Relaxed structures from a DFT study of tricarbonyl(2,3-dimethylbutadiene)ruthenium adsorbed on amorphous HfO2 with 6.7 OH per nm²

They can include metastable forms and reference structures, such as a clean host or a free molecule. Learned potentials proposed many of the starting structures, and made any amorphous part.

A slab (C9H24Hf28O66Ru), relaxed in r2SCAN+rVV10 with the first 49 atoms held:
128
Lattice="11.0452 0 0 -0.3012 10.8186 0 0 0 34" pbc="T T F"
H 3.936 6.808 5
O 4.146 7.473 5.655
H 0.503 1.544 6.021
H 2.618 3.776 6.006
O 1.034 0.885 6.479
O 1.971 3.436 6.627
H 6.892 8.544 6.691
O 1.544 9.102 6.869
O 9.528 8.735 7.066
Hf 3.057 7.979 7.209
H 4.377 10.627 7.22
O 2.018 6.307 7.3
O 4.565 9.685 7.311
O 6.901 8.257 7.61
Hf -0.088 9.996 7.559
O 10.165 4.413 7.75
Hf 2.333 1.742 7.914
O 4.261 1.958 7.916
Hf 1.026 4.792 7.981
H 6.879 6.044 7.958
O 9.872 0.572 8.287
O 6.962 5.309 8.578
O 7.571 2.533 8.751
Hf 8.725 8.243 8.782
O 1.72 0.124 8.932
Hf 5.617 9.168 9.042
O 1.548 3.061 9.13
Hf 8.717 4.309 9.109
O 3.958 7.954 9.117
Hf 5.618 2.347 9.356
O 9.403 6.454 9.389
O 10.53 9.066 9.431
O 5.564 0.263 9.567
Hf 8.797 1.012 9.78
O 7.66 9.826 9.836
O 0.983 5.385 9.872
O 5.046 4.194 9.951
O 6.887 7.56 9.973
O 9.74 2.813 10.215
Hf 6.206 5.764 10.69
O 1.466 8.172 10.661
Hf 0.733 10.249 10.7
Hf -0.152 6.857 10.828
Hf 0.517 3.438 10.92
O 7.726 4.499 10.956
O 4.279 2.079 11.061
O 6.846 1.814 11.203
Hf 3.387 7.977 11.179
O 5.192 9.052 11.168
O 9.97 0.161 11.249
O 0.991 1.479 11.339
O 4.175 6.114 11.331
O 2.797 10.176 11.547
Hf 5.154 0.299 11.633
O 10.294 5.041 11.593
Hf 7.384 8.698 11.749
Hf 4.03 4 11.775
O 9.406 8.093 11.796
O 2.089 3.886 12.157
O 6.737 6.886 12.47
O 6.688 10.459 12.499
Hf 7.486 3.127 12.603
O 5.781 4.248 12.607
O 0.452 9.903 12.729
O 0.389 6.871 12.921
Hf 10.787 1.062 12.976
O 8.858 1.715 13.233
O -0.071 3.156 13.21
O 3.016 8.114 13.243
O 4.426 0.157 13.526
Hf 10.224 5.15 13.579
O 8.285 4.689 13.811
Hf 10.156 8.594 13.76
O 7.942 8.765 13.844
Hf 2.248 10.083 13.76
H 5.812 4.853 13.927
O 3.206 5.213 14.013
O 1.559 1.227 14.084
O 6.577 1.877 14.107
Hf 7.915 0.134 14.151
Hf 1.863 3.325 14.15
O 3.901 2.86 14.254
Hf 7.417 6.697 14.382
Hf 1.93 6.804 14.372
O 9.634 10.523 14.38
O 9.459 6.833 14.624
O 0.745 5.047 14.822
O 5.894 5.295 14.848
O 0.993 8.624 14.865
Hf 4.927 1.336 15.077
H 10.316 1.804 15.74
O 3.117 10.683 15.706
O 6.222 10.697 15.7
Hf 4.191 4.683 15.799
H 8.738 2.719 15.855
O 6.605 7.641 15.944
H 6.118 9.767 15.982
O 2.359 3.605 16.227
O 2.955 6.466 16.17
C 9.63 2.364 16.365
H 6.03 7.132 16.537
H 2.532 10.722 16.468
O 5.015 2.815 16.589
H 1.672 4.193 16.562
H 0.756 1.099 16.751
H 3.164 6.93 16.984
H 10.099 5.317 17.083
O 9.048 9.235 17.164
H 8.514 4.585 17.292
C 10.148 3.212 17.403
H 5.405 2.766 17.466
O 4.893 5.534 17.498
C 9.061 10.3 17.581
C 9.545 4.562 17.652
C 0.628 1.359 17.797
H 5.579 5.149 18.047
C 0.187 2.677 18.163
Ru 9.533 1.263 18.285
H 1.348 0.9 18.468
C 7.731 1.736 18.64
H 9.555 4.854 18.701
O 6.647 2.062 18.863
H 1.659 4.01 18.93
C 0.822 3.411 19.305
H 0.132 4.075 19.822
H 1.236 2.708 20.027
C 9.852 0.793 20.106
O 10.082 0.529 21.197

A slab (C9H24Hf28O66Ru), relaxed in r2SCAN+rVV10 with the first 49 atoms held:
128
Lattice="11.0452 0 0 -0.3012 10.8186 0 0 0 34" pbc="T T F"
H 3.936 6.808 5
O 4.146 7.473 5.655
H 0.503 1.544 6.021
H 2.618 3.776 6.006
O 1.034 0.885 6.479
O 1.971 3.436 6.627
H 6.892 8.544 6.691
O 1.544 9.102 6.869
O 9.528 8.735 7.066
Hf 3.057 7.979 7.209
H 4.377 10.627 7.22
O 2.018 6.307 7.3
O 4.565 9.685 7.311
O 6.901 8.257 7.61
Hf -0.088 9.996 7.559
O 10.165 4.413 7.75
Hf 2.333 1.742 7.914
O 4.261 1.958 7.916
Hf 1.026 4.792 7.981
H 6.879 6.044 7.958
O 9.872 0.572 8.287
O 6.962 5.309 8.578
O 7.571 2.533 8.751
Hf 8.725 8.243 8.782
O 1.72 0.124 8.932
Hf 5.617 9.168 9.042
O 1.548 3.061 9.13
Hf 8.717 4.309 9.109
O 3.958 7.954 9.117
Hf 5.618 2.347 9.356
O 9.403 6.454 9.389
O 10.53 9.066 9.431
O 5.564 0.263 9.567
Hf 8.797 1.012 9.78
O 7.66 9.826 9.836
O 0.983 5.385 9.872
O 5.046 4.194 9.951
O 6.887 7.56 9.973
O 9.74 2.813 10.215
Hf 6.206 5.764 10.69
O 1.466 8.172 10.661
Hf 0.733 10.249 10.7
Hf -0.152 6.857 10.828
Hf 0.517 3.438 10.92
O 7.726 4.499 10.956
O 4.279 2.079 11.061
O 6.846 1.814 11.203
Hf 3.387 7.977 11.179
O 5.192 9.052 11.168
O 9.975 0.165 11.248
O 0.998 1.485 11.342
O 4.18 6.118 11.34
Hf 5.153 0.297 11.63
O 10.289 5.045 11.595
O 2.795 10.184 11.55
Hf 7.381 8.695 11.749
Hf 4.042 3.978 11.805
O 9.405 8.1 11.793
O 2.084 3.946 12.147
O 6.749 6.887 12.475
O 6.694 10.463 12.491
Hf 7.495 3.141 12.59
O 5.806 4.285 12.606
O 0.452 9.908 12.728
O 0.387 6.879 12.921
Hf 10.786 1.062 12.976
O 8.858 1.724 13.234
O -0.067 3.155 13.194
O 3.006 8.119 13.245
O 4.455 0.112 13.532
Hf 10.236 5.157 13.579
Hf 10.153 8.603 13.748
O 8.301 4.684 13.837
O 7.937 8.767 13.848
Hf 2.25 10.089 13.762
H 5.817 4.873 13.934
O 3.892 2.846 14.044
O 3.223 5.25 14.049
Hf 7.904 0.15 14.142
O 1.555 1.229 14.076
O 6.571 1.897 14.084
Hf 1.865 3.327 14.116
Hf 7.436 6.705 14.391
Hf 1.914 6.818 14.378
O 9.621 10.523 14.377
O 9.474 6.841 14.622
O 0.766 5.026 14.804
O 5.899 5.316 14.858
O 0.988 8.643 14.864
Hf 4.89 1.402 15.015
H 9.492 2.887 15.626
O 3.106 10.76 15.704
O 6.218 10.77 15.71
Hf 4.187 4.78 15.822
H 10.9 1.762 15.94
O 6.696 7.63 15.999
H 6.077 9.853 16.005
O 2.476 3.495 16.178
O 2.924 6.515 16.184
C 10.012 2.25 16.335
H 2.811 0.043 16.452
O 5.111 2.916 16.514
H 8.046 3.871 16.556
H 6.124 7.134 16.606
H 1.765 3.893 16.695
H 6.003 3.036 16.868
H 3.047 6.964 17.024
H 8.565 10.191 17.157
H 10.274 10.608 17.176
C 9.256 1.474 17.286
O 4.878 5.649 17.511
C 9.605 0.048 17.601
C 8.029 3.556 17.596
O -0.05 6.117 17.593
C 10.701 5.035 17.817
C 8.205 2.167 17.953
H 5.44 5.179 18.129
H 7.362 4.132 18.23
Ru 10.095 3.269 18.288
H 6.533 0.975 18.491
C 0.699 2.408 18.731
H 9.317 10.666 18.672
C 7.346 1.511 18.991
O 1.66 1.826 18.954
H 7.893 0.79 19.596
H 6.897 2.254 19.651
C 9.7 3.68 20.112
O 9.424 3.905 21.2

A slab (C9H24Hf28O66Ru), relaxed in r2SCAN+rVV10 with the first 49 atoms held:
128
Lattice="11.0452 0 0 -0.3012 10.8186 0 0 0 34" pbc="T T F"
H 3.936 6.808 5
O 4.146 7.473 5.655
H 0.503 1.544 6.021
H 2.618 3.776 6.006
O 1.034 0.885 6.479
O 1.971 3.436 6.627
H 6.892 8.544 6.691
O 1.544 9.102 6.869
O 9.528 8.735 7.066
Hf 3.057 7.979 7.209
H 4.377 10.627 7.22
O 2.018 6.307 7.3
O 4.565 9.685 7.311
O 6.901 8.257 7.61
Hf -0.088 9.996 7.559
O 10.165 4.413 7.75
Hf 2.333 1.742 7.914
O 4.261 1.958 7.916
Hf 1.026 4.792 7.981
H 6.879 6.044 7.958
O 9.872 0.572 8.287
O 6.962 5.309 8.578
O 7.571 2.533 8.751
Hf 8.725 8.243 8.782
O 1.72 0.124 8.932
Hf 5.617 9.168 9.042
O 1.548 3.061 9.13
Hf 8.717 4.309 9.109
O 3.958 7.954 9.117
Hf 5.618 2.347 9.356
O 9.403 6.454 9.389
O 10.53 9.066 9.431
O 5.564 0.263 9.567
Hf 8.797 1.012 9.78
O 7.66 9.826 9.836
O 0.983 5.385 9.872
O 5.046 4.194 9.951
O 6.887 7.56 9.973
O 9.74 2.813 10.215
Hf 6.206 5.764 10.69
O 1.466 8.172 10.661
Hf 0.733 10.249 10.7
Hf -0.152 6.857 10.828
Hf 0.517 3.438 10.92
O 7.726 4.499 10.956
O 4.279 2.079 11.061
O 6.846 1.814 11.203
Hf 3.387 7.977 11.179
O 5.192 9.052 11.168
O 9.974 0.16 11.247
O 0.993 1.481 11.34
O 4.176 6.114 11.331
O 2.797 10.176 11.549
Hf 5.155 0.298 11.633
O 10.296 5.04 11.595
Hf 7.384 8.697 11.749
Hf 4.032 3.997 11.778
O 9.407 8.094 11.797
O 2.088 3.893 12.156
O 6.738 6.888 12.472
O 6.689 10.458 12.499
Hf 7.489 3.13 12.598
O 5.785 4.255 12.604
O 0.453 9.905 12.73
O 0.39 6.871 12.923
Hf 10.789 1.063 12.976
O 8.857 1.714 13.222
O -0.07 3.155 13.215
O 3.014 8.114 13.245
O 4.428 0.155 13.527
Hf 10.227 5.15 13.582
O 8.288 4.693 13.809
Hf 10.157 8.597 13.761
O 7.945 8.767 13.845
Hf 2.249 10.084 13.76
H 5.815 4.858 13.925
O 3.207 5.22 14.018
Hf 7.916 0.136 14.15
O 1.561 1.231 14.084
O 6.576 1.881 14.1
Hf 1.866 3.327 14.148
O 3.908 2.867 14.231
Hf 7.423 6.697 14.383
Hf 1.927 6.805 14.377
O 9.634 10.528 14.384
O 9.464 6.835 14.627
O 0.747 5.043 14.827
O 5.897 5.298 14.847
O 0.993 8.627 14.866
Hf 4.925 1.345 15.068
H 10.049 1.921 15.734
O 3.116 10.693 15.706
O 6.221 10.708 15.698
H 8.35 2.591 15.831
Hf 4.193 4.695 15.799
O 6.637 7.631 15.964
H 6.116 9.784 15.992
O 2.381 3.584 16.223
O 2.953 6.468 16.176
C 9.289 2.396 16.343
H 2.526 10.731 16.464
O 5.035 2.827 16.579
H 1.683 4.127 16.608
H 6.061 7.128 16.559
H 0.582 1.479 16.786
H 9.372 5.454 16.988
H 3.157 6.934 16.99
H 7.885 4.506 17.069
C 9.675 3.369 17.325
O 9.15 9.342 17.277
H 5.302 2.744 17.498
C 8.878 4.626 17.511
O 4.902 5.541 17.498
C 9.08 10.411 17.678
C 0.414 1.787 17.813
H 5.595 5.157 18.037
C 10.827 3.047 18.103
Ru 9.357 1.405 18.322
H 1.201 1.486 18.496
H 8.77 4.916 18.555
C 7.514 1.649 18.7
H 0.969 4.694 18.775
O 6.403 1.837 18.946
C 0.29 3.942 19.194
H 10.536 4.475 19.709
H 0.859 3.371 19.926
C 9.765 1.057 20.153
O 10.055 0.867 21.245

A slab (C9H24Hf28O66Ru), relaxed in r2SCAN+rVV10 with the first 49 atoms held:
128
Lattice="11.0452 0 0 -0.3012 10.8186 0 0 0 34" pbc="T T F"
H 3.936 6.808 5
O 4.146 7.473 5.655
H 0.503 1.544 6.021
H 2.618 3.776 6.006
O 1.034 0.885 6.479
O 1.971 3.436 6.627
H 6.892 8.544 6.691
O 1.544 9.102 6.869
O 9.528 8.735 7.066
Hf 3.057 7.979 7.209
H 4.377 10.627 7.22
O 2.018 6.307 7.3
O 4.565 9.685 7.311
O 6.901 8.257 7.61
Hf -0.088 9.996 7.559
O 10.165 4.413 7.75
Hf 2.333 1.742 7.914
O 4.261 1.958 7.916
Hf 1.026 4.792 7.981
H 6.879 6.044 7.958
O 9.872 0.572 8.287
O 6.962 5.309 8.578
O 7.571 2.533 8.751
Hf 8.725 8.243 8.782
O 1.72 0.124 8.932
Hf 5.617 9.168 9.042
O 1.548 3.061 9.13
Hf 8.717 4.309 9.109
O 3.958 7.954 9.117
Hf 5.618 2.347 9.356
O 9.403 6.454 9.389
O 10.53 9.066 9.431
O 5.564 0.263 9.567
Hf 8.797 1.012 9.78
O 7.66 9.826 9.836
O 0.983 5.385 9.872
O 5.046 4.194 9.951
O 6.887 7.56 9.973
O 9.74 2.813 10.215
Hf 6.206 5.764 10.69
O 1.466 8.172 10.661
Hf 0.733 10.249 10.7
Hf -0.152 6.857 10.828
Hf 0.517 3.438 10.92
O 7.726 4.499 10.956
O 4.279 2.079 11.061
O 6.846 1.814 11.203
Hf 3.387 7.977 11.179
O 5.192 9.052 11.168
O 9.974 0.163 11.248
O 0.995 1.483 11.34
O 4.179 6.117 11.337
O 2.797 10.182 11.549
Hf 5.152 0.297 11.631
O 10.29 5.043 11.594
Hf 7.38 8.695 11.749
Hf 4.039 3.986 11.795
O 9.405 8.098 11.792
O 2.087 3.925 12.15
O 6.745 6.885 12.474
O 6.691 10.461 12.493
Hf 7.492 3.137 12.593
O 5.798 4.274 12.606
O 0.454 9.907 12.727
O 0.388 6.877 12.919
Hf 10.786 1.062 12.975
O 8.858 1.721 13.228
O -0.07 3.154 13.198
O 3.008 8.118 13.245
O 4.446 0.129 13.531
Hf 10.233 5.155 13.579
Hf 10.154 8.599 13.747
O 8.298 4.683 13.834
O 7.937 8.765 13.846
Hf 2.25 10.088 13.763
H 5.817 4.871 13.928
O 3.217 5.241 14.035
Hf 7.907 0.147 14.142
O 1.557 1.228 14.075
O 6.575 1.89 14.093
O 3.896 2.855 14.118
Hf 1.863 3.326 14.127
Hf 7.433 6.702 14.389
Hf 1.917 6.813 14.378
O 9.623 10.52 14.373
O 9.471 6.839 14.621
O 0.761 5.03 14.805
O 5.897 5.313 14.852
O 0.988 8.638 14.864
Hf 4.902 1.384 15.038
H 9.411 2.878 15.65
O 3.109 10.742 15.707
O 6.224 10.747 15.71
Hf 4.187 4.747 15.809
H 10.842 1.764 15.897
O 6.687 7.63 15.994
H 6.092 9.825 15.996
O 2.442 3.518 16.193
O 2.934 6.496 16.177
C 9.956 2.225 16.325
H 2.821 0.009 16.463
O 5.095 2.885 16.543
H 6.113 7.13 16.594
H 7.981 3.82 16.654
H 1.74 3.964 16.682
H 5.943 2.989 16.993
H 3.071 6.94 17.017
H 8.579 10.128 17.121
H 10.28 10.571 17.094
C 9.241 1.416 17.279
O 4.885 5.617 17.497
O -0.105 6.058 17.625
C 9.321 10.808 17.554
C 8 3.474 17.684
C 10.663 4.972 17.848
C 8.201 2.078 17.995
H 5.473 5.162 18.101
Ru 10.089 3.192 18.303
H 7.347 4.023 18.356
H 6.559 0.85 18.545
H 9.37 10.587 18.62
C 0.714 2.331 18.661
O 1.682 1.741 18.83
C 7.38 1.382 19.037
H 7.951 0.65 19.606
H 6.942 2.1 19.73
C 9.752 3.549 20.149
O 9.511 3.742 21.252
